Relaxed structures from a DFT study of B on Si's site at the perfect 60° dislocation in Si (Fd-3m)

They can include metastable forms and reference structures, such as a clean host or a free molecule. Learned potentials proposed many of the starting structures, and made any amorphous part.

The defect in the dipole's cell (BSi575, charge -1), relaxed in r2SCAN:
576
Lattice="18.2425 -18.9558 -1.0481 21.6862 18.9558 0.6063 0 0 15.3992" pbc="T T T"
Si 23.819 -0.392 -0.18
Si 25.959 0.449 -0.192
Si 17.628 -2.755 -0.061
Si 19.82 -16.204 0.008
Si 22.107 -15.404 0.021
Si 22.261 -5.922 0.049
Si 15.479 -3.593 0.007
Si 22.107 -3.556 -0.034
Si 24.313 -2.731 -0.014
Si 15.48 -15.436 0.064
Si 15.634 -13.083 0.133
Si 22.274 -13.035 0.07
Si 17.841 -12.251 0.087
Si 24.549 -12.27 0.111
Si 17.889 -9.891 0.105
Si 24.598 -9.874 0.108
Si 20.101 -9.085 0.081
Si 13.498 -6.831 0.144
Si 20.05 -6.72 0.05
Si 26.846 -6.646 0.122
Si 15.64 -5.948 0.086
Si 29.097 -3.303 0.14
Si 11.297 -3.177 0.142
Si 13.536 -9.15 0.174
Si 26.856 -9.073 0.167
Si 29.101 -5.758 0.186
Si 11.336 -9.881 0.341
Si 31.541 -2.637 0.349
Si 10.893 -0.928 0.33
Si 32.228 -0.326 0.443
Si 9.123 -6.144 0.481
Si 38.792 -0.432 0.51
Si 34.504 0.391 0.514
Si 6.908 -6.785 0.603
Si 9.142 -3.858 0.586
Si 34.946 2.728 0.726
Si 4.974 -2.762 0.755
Si 30.792 3.842 0.895
Si 33.022 6.768 0.878
Si 5.428 -0.423 0.967
Si 7.704 0.306 1.037
Si 1.143 0.408 0.971
Si 30.806 6.129 1
Si 8.4 2.616 1.132
Si 28.584 9.865 1.139
Si 29.044 0.918 1.151
Si 28.636 3.166 1.339
Si 10.845 3.291 1.341
Si 10.847 5.745 1.296
Si 26.426 6.82 1.337
Si 13.101 9.062 1.314
Si 26.382 9.139 1.307
Si 24.261 13.029 1.349
Si 24.281 5.947 1.395
Si 17.733 5.968 1.432
Si 13.1 6.636 1.359
Si 19.877 6.986 1.425
B 19.836 9.072 1.403
Si 15.362 9.849 1.373
Si 21.79 9.778 1.381
Si 15.404 12.246 1.371
Si 22.058 12.153 1.395
Si 17.681 13.008 1.412
Si 24.439 15.389 1.416
Si 15.644 2.752 1.496
Si 22.301 2.764 1.543
Si 17.854 3.591 1.515
Si 24.453 3.595 1.474
Si 17.833 15.376 1.461
Si 20.117 16.181 1.474
Si 13.984 -0.445 1.674
Si 20.54 -0.407 1.727
Si 16.122 0.408 1.663
Si 22.713 0.42 1.736
Si 27.182 -0.29 1.755
Si 18.755 -15.402 1.944
Si 18.757 -3.564 1.88
Si 25.544 -3.493 1.944
Si 14.379 -2.8 1.925
Si 20.941 -2.755 1.869
Si 16.519 -16.241 1.968
Si 18.928 -13.04 2.001
Si 21.168 -12.238 1.996
Si 21.221 -9.87 2.005
Si 16.794 -9.097 2.036
Si 23.46 -9.079 2.022
Si 16.738 -6.743 2.011
Si 23.422 -6.698 1.985
Si 18.922 -5.926 1.967
Si 25.657 -5.88 2.023
Si 12.367 -3.902 2.046
Si 27.786 -2.605 2
Si 14.574 -12.263 2.066
Si 14.609 -9.926 2.095
Si 27.982 -9.92 2.111
Si 30.237 -6.62 2.135
Si 12.434 -6.186 2.122
Si 32.529 -5.887 2.24
Si 10.23 -9.163 2.304
Si 32.643 -3.5 2.281
Si 34.991 -2.771 2.345
Si 31.168 0.71 2.265
Si 10.228 -6.862 2.365
Si 35.5 -0.438 2.436
Si 5.854 -5.968 2.549
Si 8.12 -2.953 2.545
Si 37.769 0.376 2.453
Si 5.934 -3.641 2.646
Si 33.954 3.611 2.669
Si 10.846 -0.896 2.775
Si 31.749 2.935 2.761
Si 34.053 5.942 2.774
Si 2.187 -0.406 2.895
Si 4.475 0.401 2.934
Si 8.567 -0.671 2.957
Si 4.952 2.739 2.993
Si 29.71 6.829 2.975
Si 29.688 9.132 3.035
Si 7.3 3.464 3.059
Si 7.423 5.856 3.092
Si 18.852 9.768 3.106
Si 27.543 6.052 3.241
Si 9.712 6.6 3.197
Si 23.075 9.09 3.246
Si 11.973 9.901 3.219
Si 25.262 9.931 3.209
Si 12.156 2.629 3.321
Si 14.298 5.884 3.304
Si 20.973 5.977 3.308
Si 16.531 6.702 3.332
Si 23.173 6.739 3.319
Si 16.558 9.08 3.279
Si 18.79 12.153 3.306
Si 25.333 12.254 3.254
Si 21.007 13.013 3.317
Si 25.553 2.803 3.415
Si 14.403 3.502 3.382
Si 21.164 3.609 3.43
Si 27.641 3.727 3.371
Si 21.188 15.374 3.385
Si 23.428 16.211 3.368
Si 12.691 0.309 3.501
Si 18.998 2.762 3.458
Si 17.226 -0.415 3.629
Si 19.388 0.413 3.622
Si 23.923 -0.382 3.682
Si 26.091 0.494 3.683
Si 22.11 -3.55 3.815
Si 17.636 -2.76 3.795
Si 24.325 -2.732 3.838
Si 19.82 -16.202 3.858
Si 15.464 -15.435 3.901
Si 22.103 -15.397 3.869
Si 22.273 -13.03 3.919
Si 17.839 -12.253 3.935
Si 20.102 -9.084 3.929
Si 20.051 -6.718 3.896
Si 15.64 -5.954 3.941
Si 22.265 -5.919 3.897
Si 15.49 -3.598 3.851
Si 11.219 -2.998 3.856
Si 15.628 -13.08 3.972
Si 24.547 -12.267 3.958
Si 17.888 -9.891 3.954
Si 24.597 -9.873 3.956
Si 26.854 -9.074 4.015
Si 13.511 -6.871 4.048
Si 26.843 -6.648 3.97
Si 29.096 -5.763 4.03
Si 29.083 -3.312 3.981
Si 13.539 -9.183 4.053
Si 11.333 -9.906 4.196
Si 31.509 -2.644 4.187
Si 32.058 -0.306 4.206
Si 9.13 -6.099 4.317
Si 34.404 0.403 4.324
Si 6.915 -6.759 4.442
Si 9.133 -3.8 4.409
Si 38.804 -0.44 4.363
Si 5.01 -2.752 4.62
Si 34.921 2.73 4.561
Si 33.012 6.74 4.736
Si 1.132 0.412 4.814
Si 30.799 3.784 4.77
Si 5.533 -0.426 4.857
Si 30.797 6.083 4.861
Si 7.878 0.288 4.974
Si 8.435 2.625 4.992
Si 28.577 9.888 4.978
Si 10.854 5.751 5.149
Si 26.415 6.86 5.13
Si 26.364 9.17 5.112
Si 10.862 3.3 5.199
Si 24.286 5.948 5.233
Si 13.107 6.639 5.207
Si 13.119 9.064 5.155
Si 19.821 9.08 5.181
Si 15.388 9.854 5.198
Si 22.039 9.864 5.216
Si 15.405 12.244 5.218
Si 22.09 12.226 5.237
Si 17.686 12.976 5.235
Si 24.299 13.056 5.206
Si 15.617 2.731 5.341
Si 28.713 2.986 5.324
Si 24.444 3.595 5.328
Si 17.681 5.919 5.275
Si 19.895 6.719 5.271
Si 17.842 15.35 5.299
Si 24.468 15.411 5.279
Si 20.118 16.172 5.318
Si 22.29 2.778 5.37
Si 17.831 3.551 5.362
Si 13.846 -0.5 5.496
Si 16.012 0.382 5.497
Si 22.709 0.429 5.545
Si 20.551 -0.407 5.556
Si 18.762 -3.568 5.733
Si 20.945 -2.755 5.719
Si 27.245 -0.317 5.678
Si 16.504 -16.239 5.81
Si 18.748 -15.406 5.793
Si 21.165 -12.242 5.847
Si 23.419 -6.703 5.836
Si 18.93 -5.927 5.818
Si 12.291 -3.738 5.809
Si 25.541 -3.504 5.797
Si 14.378 -2.81 5.763
Si 18.924 -13.044 5.851
Si 14.591 -12.277 5.922
Si 21.219 -9.872 5.856
Si 16.798 -9.096 5.887
Si 23.459 -9.084 5.873
Si 16.746 -6.74 5.862
Si 12.383 -6.064 5.938
Si 25.654 -5.888 5.876
Si 27.79 -2.637 5.859
Si 14.625 -9.95 5.955
Si 27.989 -9.914 5.957
Si 30.238 -6.614 5.982
Si 10.229 -9.147 6.142
Si 32.529 -5.878 6.084
Si 32.644 -3.486 6.12
Si 10.217 -6.843 6.204
Si 34.995 -2.776 6.179
Si 35.463 -0.434 6.242
Si 31.368 0.653 6.223
Si 37.75 0.377 6.283
Si 5.876 -5.961 6.406
Si 8.184 -2.952 6.419
Si 29.09 0.885 6.405
Si 5.979 -3.631 6.511
Si 33.998 3.618 6.535
Si 31.81 2.936 6.635
Si 34.07 5.946 6.63
Si 2.167 -0.399 6.727
Si 4.437 0.414 6.745
Si 4.952 2.746 6.834
Si 29.702 6.849 6.814
Si 8.768 -0.728 6.915
Si 7.301 3.48 6.899
Si 7.423 5.867 6.937
Si 29.686 9.149 6.87
Si 9.714 6.607 7.045
Si 27.569 3.895 7.134
Si 27.495 6.178 7.056
Si 23.132 9.085 7.139
Si 18.729 9.847 7.145
Si 11.983 9.906 7.063
Si 25.316 9.908 7.083
Si 25.355 12.245 7.112
Si 12.156 2.595 7.18
Si 14.397 3.487 7.237
Si 14.29 5.873 7.156
Si 21.01 5.922 7.207
Si 16.525 6.688 7.19
Si 23.196 6.732 7.168
Si 16.49 9.069 7.153
Si 18.771 12.213 7.18
Si 21.009 13.016 7.175
Si 21.18 15.377 7.235
Si 23.416 16.219 7.212
Si 18.997 2.753 7.309
Si 25.556 2.797 7.253
Si 21.18 3.563 7.298
Si 17.222 -0.416 7.445
Si 12.753 0.28 7.425
Si 23.818 -0.392 7.514
Si 19.398 0.405 7.453
Si 25.96 0.447 7.506
Si 17.627 -2.759 7.638
Si 19.821 -16.204 7.707
Si 22.108 -15.404 7.72
Si 20.05 -6.721 7.749
Si 22.262 -5.923 7.748
Si 15.477 -3.596 7.706
Si 22.107 -3.556 7.665
Si 24.313 -2.731 7.684
Si 15.48 -15.438 7.764
Si 15.634 -13.085 7.832
Si 22.275 -13.034 7.77
Si 17.841 -12.252 7.786
Si 24.551 -12.27 7.811
Si 17.889 -9.892 7.805
Si 24.603 -9.874 7.807
Si 20.101 -9.085 7.78
Si 13.497 -6.833 7.844
Si 26.849 -6.646 7.822
Si 15.639 -5.95 7.785
Si 29.099 -3.305 7.84
Si 11.297 -3.179 7.842
Si 13.532 -9.151 7.873
Si 26.863 -9.073 7.867
Si 29.104 -5.76 7.886
Si 11.33 -9.881 8.04
Si 31.544 -2.64 8.049
Si 10.893 -0.93 8.03
Si 32.229 -0.329 8.143
Si 9.123 -6.144 8.18
Si 38.793 -0.433 8.209
Si 34.507 0.382 8.214
Si 6.907 -6.785 8.302
Si 9.142 -3.858 8.285
Si 34.947 2.722 8.426
Si 4.987 -2.749 8.454
Si 30.79 3.843 8.595
Si 33.02 6.768 8.578
Si 5.433 -0.414 8.667
Si 7.709 0.309 8.737
Si 1.143 0.408 8.671
Si 30.804 6.129 8.699
Si 8.402 2.619 8.832
Si 28.589 9.865 8.839
Si 29.043 0.919 8.851
Si 28.634 3.167 9.039
Si 10.845 3.291 9.041
Si 10.847 5.746 8.995
Si 26.433 6.819 9.036
Si 13.099 9.062 9.014
Si 26.389 9.137 9.006
Si 24.297 13.063 9.048
Si 17.679 5.916 9.132
Si 24.291 5.939 9.094
Si 13.102 6.635 9.059
Si 19.891 6.711 9.13
Si 19.832 9.073 9.101
Si 15.356 9.858 9.073
Si 22.044 9.872 9.075
Si 22.091 12.232 9.094
Si 15.396 12.252 9.07
Si 17.672 13.007 9.111
Si 24.454 15.415 9.116
Si 15.626 2.728 9.195
Si 22.306 2.754 9.242
Si 17.833 3.551 9.214
Si 24.457 3.586 9.174
Si 17.834 15.376 9.16
Si 20.118 16.179 9.173
Si 13.977 -0.457 9.373
Si 20.539 -0.409 9.426
Si 16.115 0.39 9.362
Si 22.715 0.412 9.434
Si 27.182 -0.291 9.455
Si 18.756 -15.403 9.644
Si 18.757 -3.566 9.579
Si 25.544 -3.491 9.643
Si 14.375 -2.808 9.626
Si 20.941 -2.757 9.568
Si 16.519 -16.243 9.668
Si 18.928 -13.041 9.7
Si 21.168 -12.239 9.695
Si 21.222 -9.87 9.704
Si 16.792 -9.098 9.735
Si 23.461 -9.079 9.721
Si 16.737 -6.744 9.711
Si 23.423 -6.698 9.685
Si 18.922 -5.927 9.666
Si 25.657 -5.879 9.722
Si 12.363 -3.907 9.746
Si 27.787 -2.605 9.7
Si 14.573 -12.264 9.765
Si 14.607 -9.926 9.793
Si 27.988 -9.919 9.814
Si 30.238 -6.621 9.837
Si 12.431 -6.19 9.822
Si 32.53 -5.888 9.948
Si 10.225 -9.164 10.006
Si 32.645 -3.502 9.983
Si 31.168 0.71 9.964
Si 10.225 -6.864 10.066
Si 34.996 -2.782 10.054
Si 35.502 -0.446 10.139
Si 8.122 -2.953 10.246
Si 37.77 0.373 10.154
Si 5.858 -5.966 10.252
Si 5.935 -3.639 10.348
Si 33.954 3.609 10.367
Si 10.846 -0.898 10.476
Si 31.749 2.935 10.46
Si 34.053 5.941 10.472
Si 2.187 -0.403 10.597
Si 4.476 0.403 10.635
Si 8.567 -0.671 10.658
Si 4.953 2.74 10.693
Si 29.71 6.829 10.676
Si 29.683 9.132 10.741
Si 7.301 3.464 10.759
Si 7.424 5.857 10.792
Si 27.544 6.053 10.944
Si 9.714 6.6 10.898
Si 11.982 9.9 10.928
Si 25.299 9.933 10.928
Si 12.153 2.626 11.022
Si 14.293 5.88 11.007
Si 16.529 6.693 11.049
Si 23.188 6.729 11.018
Si 16.492 9.073 11.014
Si 23.127 9.083 10.998
Si 18.774 12.216 11.039
Si 25.337 12.259 10.961
Si 21.014 13.019 11.035
Si 25.554 2.801 11.119
Si 14.401 3.497 11.085
Si 21.175 3.567 11.15
Si 27.641 3.728 11.072
Si 21.002 5.924 11.068
Si 18.732 9.849 11.057
Si 21.188 15.38 11.089
Si 23.431 16.214 11.071
Si 12.691 0.306 11.202
Si 18.993 2.754 11.163
Si 17.223 -0.42 11.33
Si 19.386 0.406 11.323
Si 23.922 -0.379 11.387
Si 26.091 0.493 11.384
Si 22.11 -3.55 11.515
Si 17.635 -2.764 11.495
Si 24.324 -2.73 11.54
Si 19.82 -16.202 11.558
Si 15.464 -15.435 11.6
Si 22.103 -15.397 11.57
Si 22.273 -13.03 11.619
Si 17.839 -12.253 11.634
Si 20.102 -9.084 11.628
Si 20.051 -6.718 11.596
Si 15.639 -5.956 11.641
Si 22.265 -5.919 11.596
Si 15.489 -3.601 11.551
Si 11.219 -3 11.556
Si 15.628 -13.079 11.67
Si 24.547 -12.266 11.658
Si 17.888 -9.891 11.653
Si 24.597 -9.873 11.655
Si 26.854 -9.074 11.715
Si 13.51 -6.873 11.748
Si 26.843 -6.648 11.67
Si 29.095 -5.763 11.732
Si 29.083 -3.312 11.681
Si 13.539 -9.184 11.752
Si 11.333 -9.907 11.896
Si 31.509 -2.643 11.888
Si 32.058 -0.306 11.905
Si 9.13 -6.099 12.019
Si 34.404 0.403 12.023
Si 6.914 -6.759 12.147
Si 9.133 -3.8 12.111
Si 38.804 -0.44 12.066
Si 5.011 -2.752 12.321
Si 34.922 2.73 12.259
Si 33.012 6.74 12.435
Si 1.132 0.412 12.517
Si 30.799 3.784 12.469
Si 5.534 -0.427 12.557
Si 30.797 6.083 12.562
Si 7.878 0.288 12.675
Si 8.436 2.625 12.693
Si 28.577 9.889 12.691
Si 26.416 6.861 12.834
Si 26.364 9.171 12.844
Si 10.862 3.3 12.901
Si 10.855 5.751 12.851
Si 24.288 5.949 12.945
Si 13.107 6.639 12.914
Si 13.119 9.063 12.877
Si 22.04 9.864 12.937
Si 15.406 12.243 12.928
Si 24.298 13.056 12.913
Si 15.617 2.73 13.044
Si 28.713 2.986 13.025
Si 24.444 3.596 13.03
Si 17.681 5.918 12.993
Si 19.895 6.717 12.995
Si 19.824 9.08 13.024
Si 15.388 9.853 12.953
Si 22.089 12.226 12.956
Si 17.687 12.975 12.989
Si 17.842 15.35 13.023
Si 24.469 15.411 12.982
Si 20.118 16.172 13.026
Si 22.291 2.78 13.101
Si 17.831 3.55 13.068
Si 13.846 -0.5 13.197
Si 16.012 0.382 13.198
Si 20.551 -0.406 13.259
Si 22.709 0.431 13.256
Si 18.762 -3.567 13.433
Si 20.945 -2.755 13.419
Si 27.245 -0.317 13.379
Si 16.504 -16.237 13.51
Si 18.748 -15.405 13.493
Si 21.165 -12.241 13.547
Si 23.418 -6.703 13.536
Si 18.93 -5.927 13.518
Si 12.292 -3.738 13.51
Si 25.54 -3.503 13.497
Si 14.378 -2.809 13.463
Si 18.924 -13.043 13.55
Si 14.591 -12.277 13.621
Si 21.218 -9.872 13.555
Si 16.799 -9.095 13.586
Si 23.458 -9.084 13.572
Si 16.746 -6.74 13.562
Si 12.384 -6.064 13.638
Si 25.653 -5.887 13.575
Si 27.789 -2.636 13.559
Si 14.627 -9.95 13.654
Si 27.982 -9.915 13.659
Si 30.237 -6.614 13.684
Si 10.233 -9.147 13.844
Si 32.528 -5.877 13.792
Si 32.643 -3.485 13.822
Si 10.218 -6.843 13.904
Si 34.99 -2.765 13.889
Si 35.461 -0.427 13.945
Si 31.368 0.654 13.922
Si 37.749 0.38 13.984
Si 5.87 -5.964 14.109
Si 8.181 -2.953 14.12
Si 29.09 0.885 14.105
Si 5.976 -3.633 14.213
Si 33.998 3.619 14.233
Si 31.81 2.936 14.334
Si 34.071 5.947 14.329
Si 2.168 -0.402 14.428
Si 4.436 0.413 14.446
Si 4.952 2.745 14.535
Si 29.702 6.849 14.515
Si 8.768 -0.729 14.615
Si 7.3 3.479 14.6
Si 7.421 5.866 14.637
Si 29.692 9.149 14.576
Si 9.712 6.606 14.745
Si 27.57 3.896 14.835
Si 27.495 6.178 14.76
Si 11.973 9.906 14.771
Si 25.275 9.905 14.804
Si 25.349 12.24 14.82
Si 12.159 2.598 14.882
Si 14.401 3.493 14.939
Si 14.295 5.877 14.86
Si 16.528 6.698 14.908
Si 23.182 6.742 14.868
Si 16.561 9.076 14.889
Si 23.076 9.093 14.895
Si 18.789 12.151 14.914
Si 21.003 13.012 14.893
Si 21.181 15.372 14.939
Si 23.414 16.216 14.915
Si 19.001 2.76 15.015
Si 25.556 2.8 14.956
Si 21.169 3.604 15.018
Si 20.983 5.975 14.964
Si 17.224 -0.411 15.147
Si 12.754 0.282 15.125
Si 18.853 9.766 15.097
Si 19.399 0.412 15.154
